Relaxed structures: R3m GeTe(11-20) on Pnma MgB4(101)

3 cells of GeTe(11-20) on 2 of MgB4(101), with [1-10-1] along [010]; the film is strained by +4.2% and −0.6% in the plane and −0.7% along its normal. The learned potential PET-MAD placed the film on the substrate, for up to three pairs of terminations. DFT then relaxed up to 6 Å on each side of the interface, with the rest of the substrate held and the rest of the film rigid, and the same atoms of each slab alone.

The interface (160 B, 33 Ge, 40 Mg and 33 Te atoms), relaxed in r2SCAN+rVV10:
266
Lattice="4.3772 0 0 0 18.3903 0 0 0 57.6" pbc="T T F"
Mg 1.054 3.664 6.812
Mg 1.054 12.859 6.812
B 1.095 1.339 6.897
Mg 3.278 8.069 6.921
B 1.095 10.534 6.897
Mg 3.278 17.265 6.921
B 2.468 0.978 7.63
B 4.099 0.983 7.628
B 3.278 4.794 7.584
B 2.468 10.173 7.63
B 4.099 10.178 7.628
B 3.278 13.989 7.584
B 1.091 7.323 7.837
B 1.091 16.518 7.837
B 2.433 6.303 8.121
B 4.125 6.303 8.126
B 1.093 9.064 8.059
B 2.433 15.498 8.121
B 4.125 15.498 8.126
B 1.093 18.259 8.059
B 0.247 4.694 8.793
B 1.932 4.689 8.78
B 0.247 13.89 8.793
B 1.932 13.884 8.78
B 3.283 1.929 8.958
B 3.279 3.665 9.017
B 3.283 11.124 8.958
B 3.279 12.86 9.017
B 1.092 6.197 9.348
B 1.092 15.393 9.348
B 0.256 0.793 9.38
B 1.936 0.791 9.378
B 0.256 9.988 9.38
B 1.936 9.987 9.378
Mg 3.284 7.725 9.948
Mg 3.284 16.92 9.948
Mg 1.097 2.892 10.225
Mg 1.097 12.087 10.225
B 3.284 0.847 10.408
B 3.284 10.042 10.408
B 1.094 6.79 10.994
B 1.094 15.985 10.994
Mg 3.286 4.773 11.103
Mg 3.286 13.968 11.103
Mg 1.094 9.086 11.51
Mg 1.094 18.281 11.51
B 3.283 1.475 12.023
B 2.443 6.842 12.04
B 4.123 6.842 12.04
B 3.283 10.67 12.023
B 2.443 16.037 12.04
B 4.123 16.037 12.04
B 1.094 3.997 12.344
B 1.094 13.192 12.344
B 1.094 5.732 12.483
B 1.094 14.928 12.483
B 2.443 2.99 12.591
B 4.123 2.99 12.591
B 2.443 12.185 12.591
B 4.123 12.185 12.591
B 0.254 1.376 13.214
B 1.934 1.376 13.214
B 0.254 10.571 13.214
B 1.934 10.571 13.214
B 3.283 7.829 13.322
B 3.283 17.024 13.322
B 3.283 0.369 13.46
B 3.283 9.564 13.46
B 1.094 2.891 13.781
B 0.254 6.719 13.765
B 1.934 6.719 13.765
B 1.094 12.086 13.781
B 0.254 15.914 13.765
B 1.934 15.914 13.765
Mg 3.283 4.475 14.294
Mg 3.283 13.67 14.294
Mg 1.094 8.783 14.686
Mg 1.094 17.978 14.686
B 3.283 6.778 14.8
B 3.283 15.973 14.8
B 1.094 3.532 15.401
B 1.094 12.727 15.401
Mg 3.283 1.527 15.514
Mg 3.283 10.722 15.514
Mg 1.094 5.835 15.906
Mg 1.094 15.03 15.906
B 2.443 3.591 16.436
B 4.123 3.591 16.436
B 3.283 7.419 16.419
B 2.443 12.786 16.436
B 4.123 12.786 16.436
B 3.283 16.614 16.419
B 1.094 0.746 16.74
B 1.094 9.941 16.74
B 1.094 2.481 16.879
B 1.094 11.677 16.879
B 2.443 8.934 16.987
B 4.123 8.934 16.987
B 2.443 18.129 16.987
B 4.123 18.129 16.987
B 0.254 7.32 17.61
B 1.934 7.32 17.61
B 0.254 16.515 17.61
B 1.934 16.515 17.61
B 3.283 4.578 17.718
B 3.283 13.773 17.718
B 3.283 6.313 17.856
B 3.283 15.508 17.856
B 0.254 3.468 18.161
B 1.934 3.468 18.161
B 1.094 8.835 18.177
B 0.254 12.663 18.161
B 1.934 12.663 18.161
B 1.094 18.03 18.177
Mg 3.283 1.224 18.69
Mg 3.283 10.419 18.69
Mg 1.094 5.532 19.082
Mg 1.094 14.727 19.082
B 3.283 3.527 19.196
B 3.283 12.722 19.196
B 1.094 0.281 19.796
B 1.094 9.476 19.796
Mg 3.283 7.471 19.91
Mg 3.283 16.666 19.91
Mg 1.094 2.584 20.302
Mg 1.094 11.779 20.302
B 2.443 0.34 20.831
B 4.123 0.34 20.831
B 3.283 4.168 20.815
B 2.443 9.535 20.831
B 4.123 9.535 20.831
B 3.283 13.363 20.815
B 1.094 6.69 21.136
B 1.094 15.885 21.136
B 1.094 8.426 21.275
B 1.094 17.621 21.275
B 2.443 5.683 21.383
B 4.123 5.683 21.383
B 2.443 14.878 21.383
B 4.123 14.878 21.383
B 0.254 4.069 22.006
B 1.934 4.069 22.006
B 0.254 13.264 22.006
B 1.934 13.264 22.006
B 3.283 1.327 22.114
B 3.283 10.522 22.114
B 3.283 3.062 22.252
B 3.283 12.258 22.252
B 0.254 0.217 22.557
B 1.934 0.217 22.557
B 1.094 5.584 22.573
B 0.254 9.412 22.557
B 1.934 9.412 22.557
B 1.094 14.78 22.573
Mg 3.297 7.159 23.107
Mg 3.271 16.344 23.102
Mg 1.093 2.278 23.518
Mg 1.088 11.441 23.536
B 3.28 0.271 23.584
B 3.286 9.491 23.595
B 1.113 6.208 24.166
B 1.058 15.418 24.176
Mg 3.288 4.199 24.423
Mg 3.266 13.39 24.379
Mg 1.085 17.7 24.698
Mg 1.11 8.463 24.792
B 3.283 0.914 25.188
B 2.462 6.275 25.201
B 4.153 6.284 25.198
B 3.282 10.141 25.206
B 2.399 15.476 25.216
B 4.086 15.465 25.216
B 1.098 3.442 25.606
B 1.097 12.64 25.577
B 1.118 5.186 25.692
B 1.063 14.361 25.66
B 2.446 2.421 25.791
B 4.109 2.421 25.825
B 2.451 11.636 25.841
B 4.124 11.632 25.841
B 0.236 0.786 26.355
B 1.923 0.779 26.363
B 3.309 7.306 26.417
B 0.25 9.999 26.385
B 1.931 9.986 26.393
B 3.232 16.45 26.497
B 3.273 9.012 26.638
B 3.264 18.185 26.645
B 1.102 2.23 26.922
B 0.303 6.261 26.919
B 1.961 6.26 26.915
B 1.116 11.46 26.949
B 0.208 15.308 26.944
B 1.882 15.358 26.924
Mg 3.515 13.04 27.725
Mg 0.772 17.39 27.837
B 3.328 6.241 27.887
B 3.23 15.277 27.915
Mg 4.333 4.071 28.003
Mg 0.779 8.368 28.019
Ge 2.365 2.116 28.588
Te 1.314 12.045 29.223
Ge 2.435 7.072 29.593
Ge 2.184 15.162 29.731
Te 1.736 18.294 30.169
Te 1.563 4.674 30.339
Te 3.822 7.948 31.842
Ge 3.798 11.664 32.034
Te 3.804 14.429 32.003
Ge 4.16 17.853 32.117
Te 3.829 2.162 32.268
Ge 4.086 5.168 32.265
Te 1.508 11.293 33.887
Ge 1.962 8.141 33.952
Ge 1.905 14.523 34.038
Ge 1.832 2.177 34.127
Te 1.657 5.155 34.234
Te 1.682 17.458 34.161
Te 3.809 2.106 36.191
Ge 4.13 5.285 36.189
Te 3.809 8.236 36.191
Ge 4.13 11.415 36.189
Te 3.809 14.366 36.191
Ge 4.13 17.545 36.189
Ge 1.942 2.22 38.263
Te 1.621 5.171 38.265
Ge 1.942 8.35 38.263
Te 1.621 11.301 38.265
Ge 1.942 14.48 38.263
Te 1.621 17.431 38.265
Te 3.809 2.106 40.339
Ge 4.13 5.285 40.336
Te 3.809 8.236 40.339
Ge 4.13 11.415 40.336
Te 3.809 14.366 40.339
Ge 4.13 17.545 40.336
Ge 1.942 2.22 42.41
Te 1.621 5.171 42.412
Ge 1.942 8.35 42.41
Te 1.621 11.301 42.412
Ge 1.942 14.48 42.41
Te 1.621 17.431 42.412
Te 3.809 2.106 44.486
Ge 4.13 5.285 44.483
Te 3.809 8.236 44.486
Ge 4.13 11.415 44.483
Te 3.809 14.366 44.486
Ge 4.13 17.545 44.483
Ge 1.834 2.378 46.459
Ge 1.834 8.509 46.459
Ge 1.834 14.639 46.459
Te 1.615 5.113 46.551
Te 1.615 11.243 46.551
Te 1.615 17.373 46.551
Te 3.736 2.052 48.74
Te 3.736 8.182 48.74
Te 3.736 14.312 48.74
Ge 3.904 5.275 48.907
Ge 3.904 11.406 48.907
Ge 3.904 17.536 48.907
Ge 1.588 2.374 50.529
Ge 1.588 8.504 50.529
Ge 1.588 14.634 50.529
Te 1.593 5.075 50.767
Te 1.593 11.205 50.767
Te 1.593 17.335 50.767

The strained slab of R3m GeTe(11-20) alone (33 Ge and 33 Te atoms), relaxed in r2SCAN+rVV10:
66
Lattice="4.3772 0 0 0 18.3903 0 0 0 34.56" pbc="T T F"
Te 1.544 5.054 6.9
Te 1.544 11.184 6.9
Te 1.544 17.314 6.9
Ge 1.529 2.39 7.123
Ge 1.529 8.52 7.124
Ge 1.529 14.65 7.123
Ge 3.868 5.252 8.764
Ge 3.868 11.382 8.764
Ge 3.868 17.512 8.764
Te 3.683 2.035 8.905
Te 3.683 8.165 8.906
Te 3.683 14.295 8.905
Te 1.569 5.077 11.055
Te 1.569 11.207 11.055
Te 1.569 17.337 11.055
Ge 1.798 2.354 11.177
Ge 1.798 8.484 11.177
Ge 1.798 14.614 11.177
Te 3.782 2.068 13.136
Ge 4.103 5.247 13.134
Te 3.782 8.198 13.136
Ge 4.103 11.377 13.134
Te 3.782 14.328 13.136
Ge 4.103 17.507 13.134
Ge 1.914 2.182 15.208
Te 1.593 5.133 15.21
Ge 1.914 8.312 15.208
Te 1.593 11.263 15.21
Ge 1.914 14.442 15.208
Te 1.593 17.393 15.21
Te 3.782 2.068 17.283
Ge 4.103 5.247 17.281
Te 3.782 8.198 17.283
Ge 4.103 11.377 17.281
Te 3.782 14.328 17.283
Ge 4.103 17.507 17.281
Ge 1.914 2.182 19.355
Te 1.593 5.133 19.357
Ge 1.914 8.312 19.355
Te 1.593 11.263 19.357
Ge 1.914 14.442 19.355
Te 1.593 17.393 19.357
Te 3.782 2.068 21.43
Ge 4.103 5.247 21.428
Te 3.782 8.198 21.43
Ge 4.103 11.377 21.428
Te 3.782 14.328 21.43
Ge 4.103 17.507 21.428
Ge 1.807 2.341 23.404
Ge 1.807 8.471 23.404
Ge 1.807 14.601 23.404
Te 1.588 5.075 23.495
Te 1.588 11.205 23.495
Te 1.588 17.335 23.495
Te 3.709 2.014 25.685
Te 3.709 8.144 25.685
Te 3.709 14.274 25.685
Ge 3.877 5.238 25.852
Ge 3.877 11.368 25.852
Ge 3.877 17.498 25.852
Ge 1.561 2.336 27.474
Ge 1.561 8.466 27.474
Ge 1.561 14.596 27.474
Te 1.565 5.037 27.712
Te 1.565 11.168 27.712
Te 1.565 17.298 27.712
